Relaxed crystal structures

BiMg2O4 (Fd-3m), no spin, relaxed in r2SCAN:
{"group": "Fd-3m", "origin": 2, "cell": {"a": 8.834}, "sites": [["Bi", "8a", 0.125, 0.125, 0.125], ["Mg", "16d", 0.5, 0.5, 0.5], ["O", "32e", 0.2637, 0.2637, 0.2637]]}
